Relaxed point defects in Sr2TaO3N (Immm)

Each is one defect in a periodic cell, named by the atoms that it adds and removes. Nearby atoms may have rearranged, and its site needn't be the most stable one. Unless it was free, the lattice is the bulk crystal's, which may come from another functional.

Sr in place of one N atom (N8O27Sr19Ta9, charge +4, atomic moments summing to 0.4 μB), loosely relaxed in r2SCAN:
63
Lattice="6.0065 6.0813 6.3313 -6.0065 6.0813 6.3313 6.0065 -6.0813 6.3313" pbc="T T T"
O 2.061 -1.756 4.318
O 2.056 1.782 4.324
Sr 0.04 0.007 4.359
Sr 4.072 0 4.429
Sr -3.949 4.042 4.441
Sr -0.037 4.094 4.427
Sr 4.127 -3.608 4.508
Sr 4.107 3.602 4.508
N 5.874 -4.049 6.247
N 2.051 4.024 6.247
N 5.866 4.056 6.236
O 4.005 -1.904 6.252
O 0.077 1.879 6.332
O 4.006 1.901 6.254
Ta 2.056 2.149 6.291
N -2.044 4.025 6.292
O 0.078 6.078 6.339
Ta -1.928 2.008 6.36
Sr 0.511 -0.006 8.055
Sr 4.083 -0.007 8.135
Sr 7.576 0.007 8.053
Sr -3.949 4.095 8.115
Sr -0.017 4.119 8.141
Sr 4.118 -4.085 8.177
O 2.136 -1.855 8.245
Sr 4.122 4.089 8.176
O 2.307 6.095 8.172
O 5.879 6.083 8.212
O 5.999 -2.025 8.312
O 2.149 1.825 8.254
O 6.018 2.042 8.307
O -1.858 6.066 8.311
O -1.823 2.209 8.422
O 0.264 0.014 10.478
O 7.806 -0.026 10.501
O 4.176 -0.009 10.607
O 0.122 4.075 10.587
O 0.115 8.097 10.581
O 4.08 4.226 10.702
O 4.097 7.915 10.698
Sr 2.056 2.049 10.773
Sr 5.962 1.997 10.754
Sr 2.105 6.084 10.756
O 10.011 0.007 12.086
Ta 0.046 -0.005 12.523
Ta 8.107 0 12.528
N 8.048 2.056 12.539
O 2.014 -0.005 12.641
Ta 4.082 0.02 12.61
N 3.962 2.037 12.628
Ta 8.062 3.93 12.604
Ta 0.09 4.048 12.618
O 6.081 4.203 12.645
N -0.053 6.084 12.578
Ta 0.087 8.106 12.608
O 2.027 4.015 12.712
Ta 4.078 4.112 12.701
O 2.027 8.143 12.686
N 3.824 6.076 13.038
Sr 2.055 1.979 14.446
Sr 6.007 1.971 14.471
O 4.207 3.859 14.75
Sr 4.037 6.076 15.735

Sr in place of one Ta atom (N9O27Sr19Ta8, charge -3), loosely relaxed in r2SCAN:
63
Lattice="6.0065 6.0813 6.3313 -6.0065 6.0813 6.3313 6.0065 -6.0813 6.3313" pbc="T T T"
O 0.607 -0.001 2.311
O 2.217 -2.135 4.364
O 2.244 2.119 4.367
Sr 4.037 -0.002 4.488
Sr 0.166 4.118 4.514
Sr 4.008 4.118 4.473
O -0.027 2.08 6.21
N -2.191 4.06 6.218
N 5.8 -3.829 6.26
N 1.849 -0.003 6.26
Ta -1.977 2.045 6.299
N 5.79 3.826 6.262
Ta 2.044 -2.026 6.364
Ta 6.051 -1.972 6.409
Ta 2.047 2.032 6.366
Ta 6.05 1.97 6.42
N 1.9 4.046 6.445
O -0.049 6.075 6.381
N 5.75 0 6.487
Ta 2.03 6.087 6.492
O 3.959 -1.966 6.584
O 3.956 1.961 6.623
O 3.882 6.086 6.864
Sr 4.095 -4.01 8.137
Sr 4.098 4.023 8.14
Sr 0.006 0.013 8.163
Sr 3.883 -0.008 8.247
Sr -0.132 4.166 8.155
O -2.126 6.075 8.209
O -1.987 2.184 8.312
Sr -3.945 4.081 8.251
O 6.304 -2.062 8.431
O 1.932 -1.934 8.398
O 1.883 1.931 8.396
O 6.328 2.057 8.433
O 1.647 6.071 8.469
O 4.731 0.005 10.48
O 3.991 4.143 10.596
O -0.017 4.267 10.635
O -0.022 7.897 10.637
O 3.97 7.994 10.588
O 8.091 0 10.751
Sr 6.159 1.982 10.845
Sr 10.021 1.962 10.804
Sr 1.896 2.3 10.781
Sr 1.942 6.088 10.833
Sr 1.885 9.855 10.78
Sr 5.974 6.076 10.864
O 2.271 -0.005 11.426
Ta 3.986 0.007 12.343
Sr 0.217 -0.002 12.574
N 3.815 2.012 12.557
O 5.979 4 12.578
Ta 4.029 4.054 12.644
O 2.006 4.177 12.576
O 2.006 7.984 12.582
N 7.897 2.031 12.778
N 3.972 6.077 12.788
Sr 5.868 1.905 14.486
Sr 2.06 2.002 14.584
O 4.005 3.882 14.65
Sr 2.041 6.082 14.563
O 5.306 6.077 16.658

Sr in place of one Ta atom (N9O27Sr19Ta8, charge -2, atomic moments summing to 0.8 μB), loosely relaxed in r2SCAN:
63
Lattice="6.0065 6.0813 6.3313 -6.0065 6.0813 6.3313 6.0065 -6.0813 6.3313" pbc="T T T"
O 0.527 -0.004 2.291
O 2.21 -2.13 4.36
O 2.23 2.113 4.36
Sr 3.983 -0.002 4.453
Sr 0.141 4.113 4.516
Sr 3.993 4.106 4.459
N -2.185 4.056 6.232
N 1.845 -0.004 6.258
Ta -1.981 2.042 6.323
O -0.024 2.071 6.252
Ta 2.04 -2.026 6.36
Ta 6.022 -1.978 6.378
Ta 2.042 2.036 6.359
Ta 6.021 1.975 6.385
N 1.894 4.04 6.442
O -0.051 6.076 6.404
O 3.993 -1.963 6.508
N 5.914 -0.001 6.501
O 3.992 1.959 6.536
Ta 2.023 6.089 6.49
O 3.885 6.086 6.837
Sr 4.111 -4.008 8.168
Sr 0.016 0.012 8.168
Sr 4.111 4.022 8.169
Sr -3.975 4.084 8.239
Sr -0.137 4.177 8.155
O -2.151 6.076 8.221
Sr 3.915 -0.006 8.252
O -2.006 2.182 8.328
O 6.173 -2.089 8.415
O 2.033 -1.932 8.389
O 1.993 1.921 8.387
O 6.196 2.082 8.417
O 1.676 6.07 8.475
O 4.709 0.005 10.497
O 3.982 4.148 10.612
O -0.068 4.265 10.645
O -0.072 7.899 10.648
O 3.966 7.993 10.606
O 8.075 -0.001 10.755
Sr 6.139 1.985 10.847
Sr 10.001 1.974 10.79
Sr 1.957 2.3 10.775
Sr 1.973 6.083 10.845
Sr 1.946 9.86 10.773
Sr 5.961 6.08 10.869
O 2.254 -0.004 11.473
Ta 3.982 0.007 12.365
Sr 0.166 -0.001 12.543
N 3.822 2.017 12.571
N -0.043 2.23 12.573
O 5.982 4.009 12.61
O 1.992 4.178 12.601
O 1.992 7.984 12.601
N -0.05 9.93 12.579
Ta 4.025 4.056 12.667
N 7.891 2.036 12.778
N 3.966 6.078 12.802
Sr 5.864 1.899 14.487
Sr 2.029 1.995 14.571
Sr 2.032 6.085 14.558
O 3.983 3.882 14.664
O 5.273 6.077 16.652

Ta in place of one O atom (N9O26Sr18Ta10, charge +5), loosely relaxed in r2SCAN:
63
Lattice="6.0065 6.0813 6.3313 -6.0065 6.0813 6.3313 6.0065 -6.0813 6.3313" pbc="T T T"
O 2.082 -1.988 4.245
O -1.958 2.165 4.308
Sr 3.953 0.056 4.443
O 2.094 2.261 4.41
Sr -0.067 4.095 4.436
Sr 4.018 -3.929 4.456
Sr -0.086 0.138 4.489
Sr -3.943 4.076 4.45
Sr 4.015 4.075 4.543
Ta 1.962 -1.918 6.227
O 4.035 -1.996 6.267
N 2.043 0.056 6.282
Ta -1.99 2.089 6.345
O 0.047 2.191 6.301
Ta 6.008 1.902 6.371
Ta 2.024 2.074 6.39
N -1.973 4.154 6.37
O 0.019 6.088 6.393
N 6.031 -4.062 6.498
O 4.045 1.851 6.57
O -4.059 6.055 6.559
N 2.46 4.125 6.784
N 5.571 4.268 7.14
Ta 3.969 5.02 7.953
Sr 3.977 -0.382 8.124
Sr 3.933 -3.843 8.153
Sr 0.045 0.044 8.19
Sr 0.059 4.035 8.186
O 6.05 -1.893 8.281
O -1.978 2.01 8.331
O 2.3 6.36 8.342
O -1.956 6.459 8.302
O 6.271 1.804 8.387
O 1.764 1.872 8.426
Sr 4.026 2.355 9.063
O 4.074 4.609 9.832
O 7.844 -0.165 10.643
O 3.862 -0.047 10.577
O -0.008 3.88 10.624
Sr 2.174 6.16 10.778
O -0.053 8.5 10.794
Sr 1.756 1.937 10.906
Sr 6.274 2.016 10.875
N 4.034 2.149 12.209
O 9.987 0.14 12.389
O 6.001 4.098 12.498
N 0.068 6.107 12.48
Ta 0.004 0.094 12.639
Ta 7.991 0.116 12.567
N 8.05 2.057 12.587
Ta 0.032 4.069 12.594
O 2.052 4.081 12.56
N 4.054 6.097 12.554
O 2.007 8.251 12.623
Ta 4.009 0.046 12.673
Ta 4.024 4.062 12.77
Sr 1.986 6.078 14.521
Sr 2.017 10.035 14.495
Sr 2.09 2.148 14.566
Sr 6.092 2.09 14.578
O 7.967 4.072 14.605
O 4.042 3.937 14.653
O 6.068 5.908 17.046

Ta in place of one O atom (N9O26Sr18Ta10, charge +7), loosely relaxed in r2SCAN:
63
Lattice="6.0065 6.0813 6.3313 -6.0065 6.0813 6.3313 6.0065 -6.0813 6.3313" pbc="T T T"
O -0.001 0.266 2.822
O 2.285 -2.098 4.271
O -1.397 2.3 4.362
O 1.395 2.3 4.362
Sr -4.002 4.211 4.414
Sr 4.001 4.211 4.411
Sr 4.046 -4 4.495
Sr 4.008 -0.058 4.519
Ta -0.001 0.877 4.604
N 1.435 0.217 5.889
O 3.961 2.012 6.261
O 3.973 -1.875 6.396
Ta 6.006 -1.855 6.36
Ta -2.081 2.115 6.376
Ta 2.081 2.115 6.374
Ta 6.007 2.191 6.404
N -1.822 4.034 6.368
N 1.824 4.035 6.367
Ta 2.024 6.147 6.427
Ta -2.024 6.15 6.427
O 0.001 6.155 6.446
N 6.008 -4.12 6.499
O -4.011 6.014 6.466
O 4.012 6.011 6.468
N 6.01 4.114 6.946
Sr 4.102 -3.922 8.208
O 1.909 -1.766 8.233
Sr 4.07 0.011 8.243
Sr -3.608 4.122 8.16
Sr 3.611 4.119 8.161
O -1.833 1.938 8.269
O 1.83 1.942 8.267
Sr -0.001 4.202 8.282
O 6.008 -1.885 8.362
O -1.979 6.081 8.419
O 1.981 6.08 8.42
O 6.002 1.837 8.474
Sr 6.008 4.085 9.725
O 3.721 3.984 10.603
O 3.948 0.037 10.738
O 8.067 0.039 10.737
O -0.002 3.982 10.708
Sr 6.005 -1.753 10.805
Sr 1.958 2.082 10.826
O 0 8.517 10.78
Sr 6.007 1.581 10.931
Sr 1.999 6.023 10.85
N 4.57 6.296 12.22
O 6.007 3.848 12.333
Ta -0.001 0.024 12.623
Ta 4.035 3.996 12.602
Ta 7.978 3.994 12.603
N 0.003 6.175 12.629
O 2.046 8.093 12.594
N 3.981 2.07 12.744
N 8.033 2.07 12.745
O 2.035 4.204 12.725
Sr 1.904 2.161 14.539
Sr 6.007 6.057 14.484
Sr 6.007 2.095 14.597
O 4.098 4.316 14.564
Sr 1.939 6.091 14.573
O 6.006 5.931 17.069

Ta in place of one O atom (N9O26Sr18Ta10, charge +6, atomic moments summing to 0.5 μB), loosely relaxed in r2SCAN:
63
Lattice="6.0065 6.0813 6.3313 -6.0065 6.0813 6.3313 6.0065 -6.0813 6.3313" pbc="T T T"
O 2.08 -1.999 4.237
O -1.935 2.147 4.288
Sr 4.004 -3.934 4.442
Sr 3.971 0.027 4.422
O 2.108 2.307 4.424
Sr -3.922 4.059 4.428
Sr -0.05 4.078 4.433
Sr -0.112 0.113 4.476
Sr 3.991 4.071 4.557
Ta 1.957 -1.924 6.216
N 2.047 0.058 6.246
O 4.03 -2.013 6.264
Ta -1.986 2.08 6.329
O 0.06 2.172 6.295
N -1.948 4.143 6.342
Ta 6.019 1.86 6.364
Ta 2.025 2.019 6.39
O 0.025 6.078 6.366
N 6.058 -4.087 6.538
O -4.042 6.039 6.464
O 4.061 1.874 6.578
N 2.474 4.137 6.868
N 5.596 4.45 7.291
Ta 3.848 5.043 7.985
Sr 3.977 -0.389 8.119
Sr 3.91 -3.827 8.151
Sr 0.028 0.039 8.182
Sr 0.041 4.009 8.19
O 6.036 -1.887 8.282
O -1.968 2.013 8.317
O -1.972 6.437 8.279
O 2.27 6.395 8.348
O 1.779 1.844 8.416
O 6.292 1.82 8.364
Sr 4.04 2.335 9.05
O 3.938 4.568 9.85
O 3.898 -0.031 10.558
O -0.014 3.844 10.64
O 7.956 -0.184 10.667
Sr 2.146 6.16 10.793
O -0.058 8.529 10.809
Sr 1.78 1.971 10.903
Sr 6.261 2.045 10.854
N 4.06 2.152 12.219
O 10.003 0.212 12.536
O 6.002 4.116 12.489
N 0.071 6.09 12.457
N 4.063 6.096 12.544
Ta 4.004 0.033 12.642
Ta 0.016 0.071 12.597
Ta 7.955 0.158 12.57
N 8.016 2.068 12.573
Ta 0.028 4.036 12.613
O 2.047 4.077 12.576
O 2.015 8.247 12.604
Ta 4.012 4.063 12.766
Sr 2.007 6.073 14.526
Sr 2.046 10.036 14.483
Sr 2.123 2.145 14.572
Sr 6.052 2.105 14.586
O 7.98 4.075 14.585
O 4.045 3.943 14.654
O 6.053 5.905 17.043

Ta in place of one N atom (N8O27Sr18Ta10, charge +2), loosely relaxed in r2SCAN:
63
Lattice="6.0065 6.0813 6.3313 -6.0065 6.0813 6.3313 6.0065 -6.0813 6.3313" pbc="T T T"
O 2.037 -1.79 4.226
O -1.755 1.909 4.336
Sr 0.041 0.018 4.405
Sr 4.128 0.057 4.402
O 1.913 1.889 4.357
Sr 0.015 4.121 4.431
Sr 3.955 -3.739 4.549
Sr -3.968 4.14 4.497
Sr 3.912 3.852 4.564
Ta 2.11 -1.957 6.199
N 5.858 -4.052 6.257
O 4.056 -1.893 6.273
O 3.969 1.912 6.265
Ta -1.948 2.037 6.315
Ta 2.021 2.058 6.309
N -1.986 4.028 6.263
N 5.851 4.061 6.265
O 0.061 6.083 6.336
O -3.967 6.086 6.367
N 1.945 3.937 6.464
O 0.01 1.684 6.661
Ta 1.148 -0.288 7.702
Sr 4.265 0.004 8.128
Sr 7.711 0.026 8.135
Sr -3.964 4.089 8.103
Sr -0.092 4.117 8.131
Sr 4.112 4.193 8.149
Sr 4.079 -4.057 8.164
O 6.087 -2.017 8.291
O 2.121 1.402 8.294
O 6.056 2.008 8.288
O -1.867 6.07 8.316
O 2.283 6.126 8.278
O 5.948 6.092 8.265
O 0.042 4.037 10.545
O 7.986 -0.211 10.58
O 0.357 -0.008 10.566
O 4.164 0.001 10.604
O -0.094 8.099 10.561
Sr 2.04 1.967 10.748
O 4.177 4.16 10.663
Sr 5.953 2.1 10.771
Sr 2.074 6.077 10.765
O 10.029 -0.017 12.347
O 2.027 3.959 12.538
O 2.003 8.22 12.469
Ta 0.044 0.026 12.564
Ta 4.091 0.068 12.629
Ta 8.06 0.115 12.597
N 3.978 2.047 12.608
N 7.984 2.048 12.569
Ta 0.101 4.052 12.567
N 0.014 6.085 12.564
Ta 0.073 8.152 12.558
Ta 4.06 4.143 12.69
O 6.048 4.205 12.777
N 3.688 6.094 12.834
Sr 2.026 2.036 14.453
Sr 6.018 2.116 14.466
O 3.898 3.89 14.722
O 7.968 4.068 14.736
O 3.801 8.313 14.725
Sr 4.594 6.153 15.297

Ta in place of one N atom (N8O27Sr18Ta10, charge +4), loosely relaxed in r2SCAN:
63
Lattice="6.0065 6.0813 6.3313 -6.0065 6.0813 6.3313 6.0065 -6.0813 6.3313" pbc="T T T"
O 2.054 -1.773 4.323
O 2.053 1.774 4.322
Sr 4.141 0 4.405
Sr -4.008 4.136 4.384
Sr 4.052 -3.662 4.545
Sr 4.049 3.66 4.544
Sr 0 4.126 4.469
Ta 2.047 2.095 6.242
N 5.922 -4.025 6.252
N 5.912 0 6.29
N -2.047 4.035 6.272
N 2.041 4.018 6.338
N 5.921 4.024 6.251
O 3.991 -1.893 6.355
O 3.992 1.893 6.356
Ta -1.922 2.059 6.36
O 0.034 2.175 6.39
O -3.982 6.079 6.439
Ta 0.609 0.002 7.41
Sr -3.959 4.04 8.131
Sr -0.056 4.132 8.117
Sr 4.16 -4.145 8.158
O 1.871 -1.422 8.189
Sr 4.11 -0.002 8.164
O 1.874 1.425 8.189
Sr 4.162 4.149 8.158
O 2.302 6.082 8.217
O 5.84 6.082 8.232
O 6.072 -2.031 8.324
O 6.072 2.03 8.325
O -1.843 6.084 8.312
O -2.16 2.22 8.424
O 7.88 -0.003 10.549
O 0.393 -0.001 10.571
O 4.073 -0.003 10.611
O 0.029 4.085 10.586
Sr 5.997 6.082 10.629
O 0.027 8.076 10.587
Sr 1.996 1.944 10.716
O 4.062 4.275 10.699
Sr 2.068 6.083 10.703
O 4.064 7.891 10.701
Sr 6.005 1.952 10.8
O 10.06 0 12.15
Ta 0.068 0.002 12.538
Ta 4.052 0 12.626
O 6.066 0.001 12.645
Ta 8.109 0 12.555
N 3.957 2.047 12.598
Ta 8.052 3.987 12.575
Ta 0.115 4.084 12.626
O 2.065 4.236 12.616
O 2.066 7.929 12.615
Ta 0.116 8.083 12.627
N 8.048 2.063 12.665
O 6.039 3.903 12.716
Ta 4.084 4.022 12.69
N 4.586 6.081 13.123
Sr 5.95 1.954 14.45
Sr 2.051 2.041 14.461
Sr 1.711 6.084 14.455
O 3.852 3.858 14.754
Sr 4.408 6.081 15.637

Ta in place of one N atom (N8O27Sr18Ta10, charge +6), relaxed in r2SCAN:
63
Lattice="6.0065 6.0813 6.3313 -6.0065 6.0813 6.3313 6.0065 -6.0813 6.3313" pbc="T T T"
O 2.045 -1.801 4.335
O 2.047 1.799 4.334
Sr 4.146 0 4.405
Sr -4.018 4.139 4.36
Sr 0.004 4.115 4.428
Sr 4.104 -3.616 4.513
Sr 4.104 3.618 4.512
Ta 2.063 2.137 6.229
N 5.923 0 6.29
N -1.851 4.011 6.275
N 2.067 4.005 6.314
O 3.979 -1.897 6.383
O 0.093 1.944 6.43
O 3.979 1.898 6.383
Ta -1.966 2.058 6.378
O -3.945 6.081 6.364
Ta 0.516 0 7.464
Sr 7.685 0 8.121
Sr -0.011 4.15 8.13
Sr 4.184 -4.156 8.164
O 1.807 -1.387 8.159
Sr 4.089 0.001 8.162
O 1.805 1.388 8.158
Sr -3.969 4.072 8.152
Sr 4.183 4.156 8.165
O 2.243 6.079 8.199
O 5.888 6.082 8.219
O 6.073 -2.039 8.312
O 6.073 2.038 8.313
O -1.897 6.082 8.293
O 0.341 0 10.543
O 4.036 0 10.616
O 7.873 0 10.551
O 0.011 4.103 10.591
Sr 5.98 6.082 10.642
O 0.01 8.06 10.592
Sr 1.99 1.941 10.691
O 4.075 4.306 10.73
Sr 2.062 6.082 10.689
O 4.073 7.857 10.729
Sr 6.01 1.968 10.76
O 10.045 0 12.193
Ta 0.062 0.001 12.525
Ta 8.102 0 12.541
Ta 4.045 0 12.619
O 6.094 0 12.637
N -0.08 2.049 12.568
N 4.155 2.071 12.607
N 8.074 2.076 12.648
Ta 8.07 3.944 12.561
Ta 0.111 4.081 12.634
O 2.068 4.187 12.602
O 2.068 7.976 12.603
Ta 0.11 8.084 12.635
N -0.081 10.113 12.569
Ta 4.041 4.023 12.709
O 6.1 4.137 12.764
N 4.574 6.082 13.181
Sr 5.995 1.932 14.462
Sr 2.037 2.01 14.483
O 3.798 3.882 14.746
O 3.801 8.281 14.746
Sr 4.264 6.081 15.719

Ta in place of one N atom (N8O27Sr18Ta10, charge +3, atomic moments summing to 0.7 μB), loosely relaxed in r2SCAN:
63
Lattice="6.0065 6.0813 6.3313 -6.0065 6.0813 6.3313 6.0065 -6.0813 6.3313" pbc="T T T"
O 1.975 -1.793 4.312
O 1.959 1.815 4.342
O -1.795 1.891 4.346
Sr -0.006 0.01 4.36
Sr 4.143 0.016 4.4
Sr -0.01 4.117 4.432
Sr 3.981 -3.775 4.549
Sr 3.951 3.795 4.549
Sr -3.957 4.139 4.467
N 5.859 -4.06 6.246
Ta 2.083 -2.055 6.228
O 4.014 -1.904 6.247
N 5.848 4.049 6.235
O 3.991 1.907 6.255
Ta -1.949 2.02 6.335
Ta 2.056 2.065 6.267
N -2.001 4.02 6.264
O -3.975 6.075 6.343
N 1.945 3.984 6.388
O 0.061 6.084 6.449
O 0.029 1.759 6.597
Ta 1.077 -0.069 7.674
Sr 7.684 0.031 8.128
Sr -0.108 4.047 8.127
Sr -3.959 4.085 8.105
Sr 4.143 -4.093 8.176
Sr 4.245 0 8.155
Sr 4.149 4.133 8.171
O 5.924 6.071 8.23
O 6.07 -2.036 8.279
O 2.157 -1.646 8.348
O 2.133 1.544 8.326
O 6.046 2.019 8.28
O -1.945 6.055 8.328
O 2.406 6.084 8.26
O -2.17 2.209 8.406
O 0.372 -0.006 10.524
O -0.003 4.034 10.546
O -0.031 8.08 10.549
O 4.222 -0.014 10.62
O 7.85 -0.039 10.6
O 4.235 4.152 10.681
Sr 2.03 1.965 10.778
Sr 5.973 1.996 10.766
Sr 2.08 6.104 10.757
O 10.022 -0.001 12.206
Ta 0.041 0.026 12.523
O 2.025 3.966 12.5
O 2.012 8.192 12.505
Ta 4.087 0.037 12.64
Ta 8.064 0.028 12.63
N 3.99 2.036 12.604
Ta 0.103 4.064 12.56
N -0.007 6.073 12.572
Ta 0.089 8.154 12.56
N 7.956 2.076 12.687
Ta 4.053 4.123 12.672
O 6.052 4.283 12.891
N 3.721 6.076 12.87
Sr 2.03 2.026 14.441
Sr 5.916 2.077 14.456
O 3.88 3.854 14.727
Sr 4.516 6.086 15.369

Ta in place of one N atom (N8O27Sr18Ta10, charge +5, atomic moments summing to 0.8 μB), loosely relaxed in r2SCAN:
63
Lattice="6.0065 6.0813 6.3313 -6.0065 6.0813 6.3313 6.0065 -6.0813 6.3313" pbc="T T T"
O 1.979 -1.811 4.35
Sr 4.114 0.001 4.417
O 1.977 1.81 4.35
Sr -4.001 4.129 4.361
Sr -0.001 4.104 4.443
Sr 4.05 -3.637 4.513
Sr 4.047 3.638 4.514
O 3.981 -1.889 6.323
N 5.927 0 6.276
O 3.981 1.89 6.324
Ta 2.045 2.119 6.269
N -1.891 4.02 6.298
N 2.078 4.016 6.333
O 0.086 6.083 6.342
Ta -1.96 2.056 6.389
O -3.956 6.081 6.367
O 0.069 2.094 6.581
Ta 0.589 0 7.49
Sr 7.697 0.002 8.125
Sr -3.995 4.068 8.146
Sr 0.002 4.17 8.12
Sr 4.179 -4.141 8.16
O 1.945 -1.411 8.198
Sr 4.118 0 8.164
O 1.946 1.408 8.198
Sr 4.178 4.143 8.16
O 2.294 6.081 8.209
O 5.881 6.081 8.203
O 6.069 -2.048 8.296
O 6.07 2.046 8.297
O -1.914 6.083 8.311
O 0.394 0 10.535
O 4.079 -0.003 10.63
O 7.851 -0.002 10.555
O -0.004 4.096 10.57
Sr 5.99 6.081 10.639
O -0.007 8.066 10.57
Sr 2.004 1.953 10.691
O 4.113 4.271 10.726
Sr 2.08 6.082 10.689
O 4.114 7.895 10.726
Sr 6.006 1.977 10.774
O 10.054 0 12.125
Ta 0.054 0.002 12.501
Ta 8.109 0 12.536
O 2.062 4.202 12.549
O 2.061 7.962 12.547
Ta 4.033 0.001 12.632
N -0.09 2.048 12.556
N 4.114 2.062 12.625
Ta 8.051 3.962 12.6
Ta 0.103 4.082 12.606
Ta 0.103 8.085 12.605
N -0.091 10.114 12.556
N 8.086 2.065 12.664
Ta 4.047 4.027 12.718
O 6.076 3.986 12.906
N 4.638 6.081 13.083
Sr 6.005 1.915 14.452
Sr 2.012 2.015 14.477
O 3.684 3.944 14.734
O 3.677 8.214 14.733
Sr 4.357 6.08 15.656

Ta in place of one Sr atom (N9O27Sr17Ta10, charge +3), loosely relaxed in r2SCAN:
63
Lattice="6.0065 6.0813 6.3313 -6.0065 6.0813 6.3313 6.0065 -6.0813 6.3313" pbc="T T T"
O 0.057 0 3.092
O 2.511 -2.151 4.303
O 2.512 2.153 4.303
Sr 4.052 -4.066 4.438
Sr 4.055 4.068 4.438
Sr 4 -0.001 4.476
Sr 0.008 4.177 4.491
Ta 0.021 0 4.983
O 0.004 1.962 5.632
N 1.705 0.001 6.019
Ta -2.039 2.111 6.229
Ta 2.05 2.118 6.252
N -1.868 4.038 6.342
Ta 6.018 -2.013 6.411
N 5.921 0 6.36
Ta 6.017 2.011 6.412
N 1.864 4.043 6.352
Ta -2.003 6.082 6.372
Ta 2.017 6.082 6.367
O 4.01 6.082 6.516
N 5.948 -4.118 6.585
O 3.982 -2.007 6.57
O 3.981 2.009 6.57
N 5.949 4.12 6.584
O -4.031 6.082 6.561
Sr 3.972 0.001 8.209
O -1.808 1.87 8.214
O 1.756 1.884 8.231
Sr -0.001 4.067 8.248
Sr 4.002 4.085 8.249
O 6.108 -1.957 8.436
O 6.107 1.96 8.436
O -1.876 6.081 8.357
O 1.878 6.081 8.363
O 3.517 3.931 10.608
O 3.514 8.231 10.608
O 0.033 0.002 10.672
O 3.758 0.001 10.683
O 8.205 0.001 10.682
Sr 1.972 2.028 10.747
Sr 1.969 10.137 10.747
Sr 6.014 1.905 10.821
O -0.003 3.892 10.755
Sr 2.004 6.08 10.804
O -0.003 8.272 10.756
O 6.011 4.12 11.964
N 4.322 6.081 12.318
O 5.999 0.001 12.518
Ta 0.025 0 12.551
Ta 3.967 3.97 12.56
Ta 8.057 3.963 12.583
N 4.139 2.044 12.675
N 7.869 2.039 12.685
O 2.012 4.109 12.81
O 2.012 8.055 12.81
O 4.198 4.212 14.545
Sr 5.999 6.081 14.549
Sr 1.975 2.026 14.612
Sr 6.005 2.015 14.581
Sr 10.007 1.998 14.579
O 7.765 4.197 14.563
Sr 2.025 6.082 14.555
Sr 1.975 10.135 14.613

One N vacancy (N8O27Sr18Ta9, charge +1), loosely relaxed in r2SCAN:
62
Lattice="6.0066 6.0815 6.3312 -6.0066 6.0815 6.3312 6.0066 -6.0815 6.3312" pbc="T T T"
O 2.027 -1.85 4.34
O 1.982 1.857 4.333
Sr 4.056 -4.078 4.46
Sr 3.964 0.002 4.473
Sr -0.061 4.073 4.477
Sr 4.049 4.072 4.467
O 3.988 -1.979 6.332
Ta 5.981 -2.019 6.328
O 0.033 1.97 6.325
O 4.001 1.961 6.325
Ta 5.955 2.01 6.33
Ta 1.957 2.084 6.325
N 2.078 4.033 6.323
N -1.868 4.057 6.329
O 0.031 6.049 6.333
O -3.99 6.075 6.328
Ta -2.039 6.058 6.33
Ta 1.99 6.069 6.329
Ta 5.976 6.077 6.328
Sr 4.06 -4.081 8.199
Sr 0.02 -0.017 8.164
Sr 3.966 0.006 8.185
Sr -0.058 4.069 8.181
Sr 4.045 4.07 8.19
O 2.029 -1.84 8.321
O 1.981 1.865 8.32
O 2.019 6.083 8.342
O 5.951 -2.053 8.356
O 5.951 2.063 8.358
O -2 6.098 8.357
O 5.899 6.086 8.358
O 4.012 0.016 10.633
O 8.019 0.015 10.647
O -0.064 4.033 10.632
O 3.942 4.043 10.629
O -0.046 8.145 10.632
O 3.941 8.15 10.629
Sr 2.012 2.029 10.811
Sr 5.962 1.987 10.818
Sr 2.017 6.07 10.815
Sr 6.025 6.061 10.826
Sr 1.998 10.115 10.809
O 10.008 0.047 12.657
N 0.133 2.032 12.658
N 4.145 2.027 12.661
N 7.967 2.054 12.667
O 2.02 4.044 12.654
Ta 3.982 4.037 12.661
Ta 8.009 3.98 12.664
O 6.031 4.114 12.665
N 0.158 6.078 12.661
N 4.097 6.092 12.661
O 2.01 8.127 12.667
Ta 3.953 8.081 12.661
N 0.107 10.144 12.661
Sr 2.01 2.031 14.507
Sr 5.962 1.984 14.504
Sr 2.017 6.066 14.506
Sr 1.999 10.116 14.512
O 3.931 4.044 14.693
O 3.953 8.152 14.692
O 5.901 6.083 16.962

One N vacancy (N8O27Sr18Ta9, charge +2, atomic moments summing to 0.4 μB), loosely relaxed in r2SCAN:
62
Lattice="6.0066 6.0815 6.3312 -6.0066 6.0815 6.3312 6.0066 -6.0815 6.3312" pbc="T T T"
O 2.006 -1.769 4.372
Sr 3.997 -0.01 4.447
O 2.01 1.769 4.367
Sr 4.067 -4.082 4.46
Sr -0.082 4.081 4.478
Sr 4.077 4.081 4.455
Ta 5.972 -2.019 6.328
O 3.984 -1.928 6.332
O 3.989 1.91 6.327
O 0.044 1.956 6.325
Ta 5.973 2 6.331
Ta 1.987 2.135 6.326
N 2.04 4.023 6.323
N -1.859 4.064 6.329
O -3.991 6.078 6.327
Ta -2.042 6.063 6.33
O 0.042 6.071 6.333
Ta 1.982 6.079 6.329
Ta 5.972 6.074 6.328
Sr 4.069 -4.086 8.199
Sr 4.002 -0.006 8.212
Sr -0.08 4.076 8.18
Sr 4.075 4.081 8.203
O 2.008 -1.76 8.289
O 2.01 1.774 8.287
O 2.012 6.078 8.332
O 5.93 -2.051 8.356
O 5.932 2.063 8.355
O -1.985 6.099 8.354
O 5.875 6.09 8.356
O 4.025 0.016 10.636
O -0.085 4.036 10.633
O 3.945 4.049 10.628
O -0.069 8.143 10.636
O 3.954 8.147 10.629
O 8.013 0.012 10.657
Sr 2.01 2.024 10.805
Sr 5.933 1.979 10.808
Sr 2.024 6.07 10.81
Sr 5.994 6.075 10.81
Sr 1.995 10.114 10.801
O 9.998 0.01 12.658
N 0.124 2.027 12.658
N 4.157 2.03 12.661
N 8.022 2.058 12.667
Ta 7.987 3.942 12.663
O 2.016 4.027 12.655
Ta 3.965 4.041 12.66
O 6.044 4.137 12.663
N 0.184 6.081 12.66
N 4.095 6.088 12.661
O 2.019 8.137 12.666
Ta 3.964 8.085 12.66
N 0.116 10.139 12.661
Sr 2.009 2.026 14.514
Sr 5.934 1.98 14.513
Sr 2.023 6.065 14.51
Sr 5.997 6.078 14.511
Sr 1.999 10.117 14.519
O 3.937 4.049 14.693
O 3.965 8.146 14.692
O 5.876 6.088 16.963
